Relaxed structures from a DFT study of the aqueous equilibrium [MnF2(H2O)4]⁺ + F⁻ ⇌ [MnF3(H2O)3] + H2O

They can include metastable forms and fragments. Learned potentials proposed many of the starting structures.

A dissolved species (3 F, 6 H, 1 Mn and 3 O atoms, quintet), relaxed in B3LYP-D4 in a continuum of water:
13
pbc="F F F"
Mn 0.562 -0.056 0.168
F 0.956 1.205 -1.089
F 2.333 -0.356 0.561
F -0.018 -1.286 1.387
O 0.577 -1.662 -1.458
O 0.409 1.588 1.751
O -1.424 0.297 -0.259
H -0.044 -2.393 -1.306
H 0.369 -1.335 -2.348
H -0.239 1.401 2.45
H 0.152 2.455 1.397
H -2.024 -0.448 -0.085
H -1.608 0.59 -1.169

A dissolved species (3 F, 4 H, 1 Mn and 2 O atoms, quintet), relaxed in B3LYP-D4 in a continuum of water:
10
pbc="F F F"
Mn -0.868 0.313 0.018
F -0.366 1.75 -0.973
F -1.437 -1.245 0.76
F -1.997 1.308 1.039
O -0.062 -0.818 -1.454
O 0.917 0.409 1.282
H 0.667 -0.424 -1.965
H 1.257 -0.44 1.61
H 1.686 0.873 0.911
H 0.203 -1.726 -1.227

A dissolved species (3 F, 4 H, 1 Mn and 2 O atoms, quintet), relaxed in B3LYP-D4 in a continuum of water:
10
pbc="F F F"
Mn -0.696 0.48 0.375
F -0.134 1.979 -0.484
F -1.1 -0.931 1.446
F -2.449 0.89 0.118
O -0.358 -0.789 -1.38
O 1.179 0.351 1.123
H -0.121 -1.714 -1.198
H 1.476 -0.524 1.428
H 1.9 0.73 0.59
H 0.303 -0.47 -2.018

A dissolved species (3 F, 6 H, 1 Mn and 3 O atoms, quintet), relaxed in B3LYP-D4 in a continuum of water:
13
pbc="F F F"
Mn 0.016 0.341 -0.479
F 0.245 1.397 -1.966
F -0.096 1.778 0.64
F 0.096 -1.206 -1.444
O -0.263 -0.838 1.189
O -2.255 0.37 -0.728
O 2.271 0.218 -0.115
H 0.033 -0.444 2.027
H 0.14 -1.723 1.145
H -2.746 0.681 0.05
H -2.635 -0.5 -0.933
H 2.631 -0.684 -0.11
H 2.563 0.611 0.724

A dissolved species (3 F, 4 H, 1 Mn and 2 O atoms, quintet), relaxed in B3LYP-D4 in a continuum of water:
10
pbc="F F F"
Mn -0.476 0.093 0.778
F -2.167 0.319 1.407
F -0.15 1.879 0.768
F -0.574 -1.714 0.937
O 1.529 -0.148 0.664
O -0.89 0.051 -1.372
H 1.862 -0.988 0.302
H 2.044 0.568 0.253
H -0.725 -0.791 -1.828
H -0.453 0.731 -1.91

A dissolved species (3 F, 6 H, 1 Mn and 3 O atoms, quintet), relaxed in B3LYP-D4 in a continuum of water:
13
pbc="F F F"
Mn -0.214 -0.402 -0.377
F -0.697 -1.711 -1.575
F 0.213 0.783 -1.698
F -0.597 -1.446 1.07
O 1.949 -1.144 -0.327
O -2.334 0.451 -0.325
O 0.321 1.077 0.957
H 0.944 1.735 0.604
H 2.612 -0.485 -0.588
H -2.735 0.468 0.559
H 0.698 0.767 1.798
H -2.396 1.365 -0.646
H 2.236 -1.458 0.546

A dissolved species with 12 outer waters (3 F, 30 H, 1 Mn and 15 O atoms, quintet), relaxed in B3LYP-D4 in a continuum of water:
49
pbc="F F F"
Mn 0.854 -0.125 -0.232
F 2.602 0.483 -0.375
F 1.462 -1.796 0.228
F 0.229 1.574 -0.674
O 0.781 -0.698 -2.411
O -1.014 -0.764 -0.05
O 0.677 0.458 1.992
H 0.209 -0.033 -2.867
H 0.318 -1.564 -2.534
H -1.199 -1.524 0.576
H -1.73 -0.082 0.103
H -0.181 0.894 2.119
H 1.353 1.118 2.322
O -3.315 0.541 -2.461
H -3.263 0.759 -1.507
H -3.279 -0.446 -2.493
O -1.287 3.103 0.934
H -0.949 3.135 1.842
H -0.601 2.623 0.421
O -1.488 -2.769 1.626
H -2.386 -2.809 1.988
H -0.89 -2.525 2.382
O -0.586 -3.063 -2.62
H -0.358 -3.675 -3.337
H -0.357 -3.535 -1.773
O -3.201 -2.214 -2.614
H -3.631 -2.641 -1.859
H -2.271 -2.547 -2.6
O 3.35 2.927 0.317
H 2.831 3.596 -0.154
H 3.052 2.056 -0.042
O 0.133 -4.097 -0.231
H -0.59 -3.884 0.396
H 0.755 -3.353 -0.075
O 0.358 -1.914 3.403
H 0.076 -1.707 4.306
H 0.529 -1.041 2.978
O 2.497 2.228 2.826
H 2.815 2.615 1.974
H 2.103 2.966 3.315
O -0.817 1.402 -3.229
H -1.735 1.094 -3.017
H -0.491 1.745 -2.375
O -2.932 1.038 0.3
H -2.464 1.846 0.633
H -3.605 0.817 0.963
O 6.11 3.275 0.206
H 5.134 3.155 0.252
H 6.389 3.359 1.13

A dissolved species (2 F, 8 H, 1 Mn and 4 O atoms, charge +1, quintet), relaxed in B3LYP-D4 in a continuum of water:
15
pbc="F F F"
Mn 0.003 0.003 -0.003
F -1.257 -0.915 0.878
F 1.264 0.922 -0.885
O 1.463 -1.453 0.533
O -0.433 -1.091 -1.778
O -1.448 1.464 -0.544
O 0.443 1.098 1.771
H 1.298 -1.94 1.358
H 0.306 -1.185 -2.403
H -1.319 1.893 -1.408
H -0.276 1.141 2.424
H -2.371 1.158 -0.537
H -0.783 -1.988 -1.644
H 2.375 -1.124 0.598
H 0.735 2.016 1.638

A dissolved species (2 F, 8 H, 1 Mn and 4 O atoms, charge +1, quintet), relaxed in B3LYP-D4 in a continuum of water:
15
pbc="F F F"
Mn 0.076 -0.057 0.025
F -1.071 -1.125 0.895
F 1.228 1.006 -0.846
O 1.675 -1.358 0.546
O -0.212 -1.201 -1.75
O -1.526 1.248 -0.502
O 0.399 1.06 1.809
H 1.551 -1.874 1.361
H -1.074 -1.644 -1.833
H -1.419 1.73 -1.339
H -0.33 1.052 2.452
H -2.407 0.838 -0.541
H -0.075 -0.727 -2.588
H 2.55 -0.941 0.625
H 0.634 1.996 1.685

A dissolved species (2 F, 8 H, 1 Mn and 4 O atoms, charge +1, quintet), relaxed in B3LYP-D4 in a continuum of water:
15
pbc="F F F"
Mn -0.001 0.002 -0.001
F 0.224 -1.773 0.114
F -0.225 1.777 -0.115
O -0.588 0.06 2.045
O -2.015 -0.296 -0.625
O 2.013 0.301 0.625
O 0.589 -0.06 -2.046
H 1.187 -0.786 -2.291
H 2.438 1.118 0.312
H -0.985 -0.756 2.395
H -2.639 0.418 -0.411
H -2.436 -1.118 -0.321
H 2.635 -0.418 0.421
H 0.995 0.751 -2.396
H -1.194 0.779 2.294

A dissolved species with 12 outer waters (2 F, 32 H, 1 Mn and 16 O atoms, charge +1, quintet), relaxed in B3LYP-D4 in a continuum of water:
51
pbc="F F F"
Mn -0.172 -1.025 -0.292
F -1.255 -2.238 0.557
F 0.881 0.144 -1.139
O 1.484 -1.94 0.387
O -0.139 -2.264 -2.133
O -1.822 -0.044 -0.971
O -0.106 0.396 1.467
H 1.434 -2.264 1.338
H 0.396 -1.78 -2.816
H -1.589 0.854 -1.342
H -0.897 0.392 2.06
H -2.552 0.091 -0.287
H -1.052 -2.303 -2.504
H 2.253 -1.293 0.37
H 0.012 1.32 1.131
O -1.354 -2.514 3.206
H -1.877 -3.265 3.524
H -1.406 -2.541 2.223
O -0.997 2.325 -1.886
H -0.551 2.659 -1.067
H -1.636 3.006 -2.144
O 2.137 0.105 3.035
H 2.174 0.756 3.751
H 1.298 0.285 2.544
O -3.733 0.214 0.81
H -3.295 0.209 1.696
H -4.201 1.061 0.758
O 1.358 -0.878 -3.939
H 1.07 -0.945 -4.861
H 1.346 0.087 -3.733
O -2.253 0.055 3.105
H -2.025 -0.879 3.337
H -2.379 0.529 3.941
O 1.435 -2.591 2.964
H 0.479 -2.619 3.192
H 1.73 -1.692 3.227
O -2.8 -1.938 -2.817
H -2.971 -1.592 -3.706
H -2.647 -1.147 -2.258
O 0.464 2.815 0.356
H 0.495 3.642 0.859
H 1.371 2.683 -0.022
O 1.37 1.842 -3.298
H 0.49 2.043 -2.901
H 1.486 2.48 -4.018
O 3.446 -0.13 0.567
H 3.175 0.104 1.481
H 3.224 0.659 0.024
O 2.812 2.199 -0.919
H 2.397 2.053 -1.803
H 3.493 2.874 -1.056

A dissolved species (3 F, 6 H, 1 Mn and 3 O atoms, quintet), relaxed in B3LYP-D4 in a continuum of water:
13
pbc="F F F"
Mn 0.32 -0.339 -0.343
F 1.85 0.328 0.394
F -1.31 -0.889 -0.956
F 1.232 -1.345 -1.583
O 0.24 1.466 -1.739
O -0.702 0.746 1.08
O 0.366 -2.058 1.168
H -0.656 1.72 -2.013
H 0.63 2.276 -1.372
H -1.629 0.944 0.86
H -0.294 1.591 1.336
H -0.377 -2.677 1.074
H 0.331 -1.764 2.093

A dissolved species (3 F, 4 H, 1 Mn and 2 O atoms, quintet), relaxed in B3LYP-D4 in a continuum of water:
10
pbc="F F F"
Mn 0.09 0.499 -0.777
F 1.275 -0.705 -1.443
F -1.295 1.552 -0.255
F 1.017 1.908 -1.456
O 0.953 0.451 1.24
O -1.173 -1.059 -0.519
H 1.49 -0.329 1.457
H -1.899 -0.931 0.117
H 0.324 0.548 1.976
H -0.783 -1.933 -0.34

A dissolved species (3 F, 6 H, 1 Mn and 3 O atoms, quintet), relaxed in B3LYP-D4 in a continuum of water:
13
pbc="F F F"
Mn 0.222 0.492 -0.251
F 1.005 2.027 -0.892
F 1.626 -0.551 -0.771
F -1.261 1.38 0.332
O -0.789 0.087 -2.261
O 1.192 0.735 1.806
O -0.672 -1.236 0.438
H -1.759 0.105 -2.227
H -1.295 -1.121 1.176
H 0.567 0.796 2.547
H -0.568 -0.779 -2.642
H -0.059 -1.943 0.704
H 1.79 0.007 2.041

A dissolved species with 12 outer waters (3 F, 30 H, 1 Mn and 15 O atoms, quintet), relaxed in B3LYP-D4 in a continuum of water:
49
pbc="F F F"
Mn 1.917 0.784 -0.543
F 3.64 0.89 -1.153
F 1.867 2.611 -0.267
F 1.947 -1.076 -0.753
O 2.601 0.557 1.615
O 0.046 0.615 0.172
O 1.079 1.078 -2.6
H -0.376 1.435 0.565
H 0.205 1.528 -2.634
H 2.038 1.119 2.22
H 1.001 0.297 -3.202
H 2.491 -0.354 1.932
H -0.635 0.168 -0.412
O -0.968 2.782 1.301
H -1.913 2.789 1.516
H -0.832 3.45 0.577
O 1.662 -2.844 1.362
H 0.989 -2.309 1.843
H 1.893 -2.269 0.605
O -1.725 -0.782 -1.21
H -2.266 -0.382 -1.907
H -1.121 -1.436 -1.658
O -0.354 -1.192 2.339
H -0.151 -0.515 1.659
H -1.147 -1.652 1.98
O 0.839 -1.084 -4.284
H 0.15 -0.947 -4.951
H 0.479 -1.765 -3.677
O -0.22 0.178 4.686
H -0.376 -0.377 3.881
H -1.101 0.448 4.985
O -0.204 4.24 -0.836
H -0.661 3.728 -1.537
H 0.639 3.751 -0.712
O 1.053 2.121 3.169
H 0.594 1.496 3.779
H 0.347 2.436 2.565
O -0.393 -4.276 0.045
H -1.162 -3.767 0.379
H 0.37 -3.894 0.538
O -2.371 -2.435 0.904
H -2.352 -1.822 0.132
H -3.305 -2.554 1.134
O 0.115 -2.546 -2.049
H 0.832 -2.051 -1.592
H -0.091 -3.291 -1.433
O -1.338 2.442 -2.665
H -1.651 2.709 -3.543
H -2.084 1.967 -2.265
